Crystal record: Cs4PdPtH4 (Cmmm)

This crystal was built from Cs2PdH2 (I4/mmm; itself a constructed crystal) by replacing 50% of the Pd by Pt in an ordered pattern.

The geometry is from HSE06 (our DFT code, 420 eV cutoff) under symmetry constraints. Single-point runs followed with G0W0@PBEsol (VASP).

Computing times, on virtual CPUs of a shared AMD EPYC server
Method | k-points | One run
HSE06 (our DFT code) | 5×4×5 | 45 s on 4 CPUs
r2SCAN (our DFT code) | 5×4×5 | 59 s on 1 CPU
r2SCAN+SOC (our DFT code) | 5×4×5 | 56 s on 2 CPUs
DD-PBE0 (VASP) | 3×2×3 | not given
G0W0@PBEsol (VASP) | 2×2×2 | not given
evGW@r2SCAN (VASP) | 2×2×2 | not given
One run is the wall time to compute the 10-atom cell from scratch, at fixed geometry with those k-points, plus any analysis of its bands, orbitals and charges, which differs between methods. One run of DD-PBE0 (VASP) leaves out the run for its permittivity.

The G0W0@PBEsol k-mesh misses a band edge, which was reached by a step of 0.16 eV along the r2SCAN bands. Spin-orbit coupling is left out of the properties listed below, though the crystal holds Pt.

The crystal is orthorhombic (Cmmm). Its primitive cell in JSON:
{"lattice_angstrom": [[4.5217, 4.5217, 0.0], [4.5226, -4.5226, 0.0], [-2.2608, -2.2608, -6.7189]], "species": ["H", "H", "H", "H", "Pt", "Pd", "Cs", "Cs", "Cs", "Cs"], "fractional": [[0.8758, 0.0, 0.7516], [0.3737, 0.5, 0.7474], [0.6263, 0.5, 0.2526], [0.1242, 0.0, 0.2484], [0.0, 0.0, 0.0], [0.5, 0.5, 0.0], [0.636, 0.0, 0.2719], [0.136, 0.5, 0.2721], [0.864, 0.5, 0.7279], [0.364, 0.0, 0.7281]]}

Method | Band gap (eV) | Formation energy (eV/atom) | Volume per atom (Å³)
HSE06 | 1.89 | −0.339 | 27.48
G0W0@PBEsol | 2.17 | n/a | n/a

In HSE06 the gap is nearly direct in this ordered cell. evGW@r2SCAN tends to overestimate gaps. The self-consistent evGW@r2SCAN in the program VASP gives a band gap of 2.73 eV. Local-orbital LDA in the program SIESTA disagrees on the volume per atom, giving 23.08 Å³. LDA in the program GPAW disagrees on the volume per atom, giving 23.48 Å³.

At 0 K, HSE06 finds no imaginary vibration at the zone centre, though PBEsol in our DFT code finds almost no stiffness against one strain.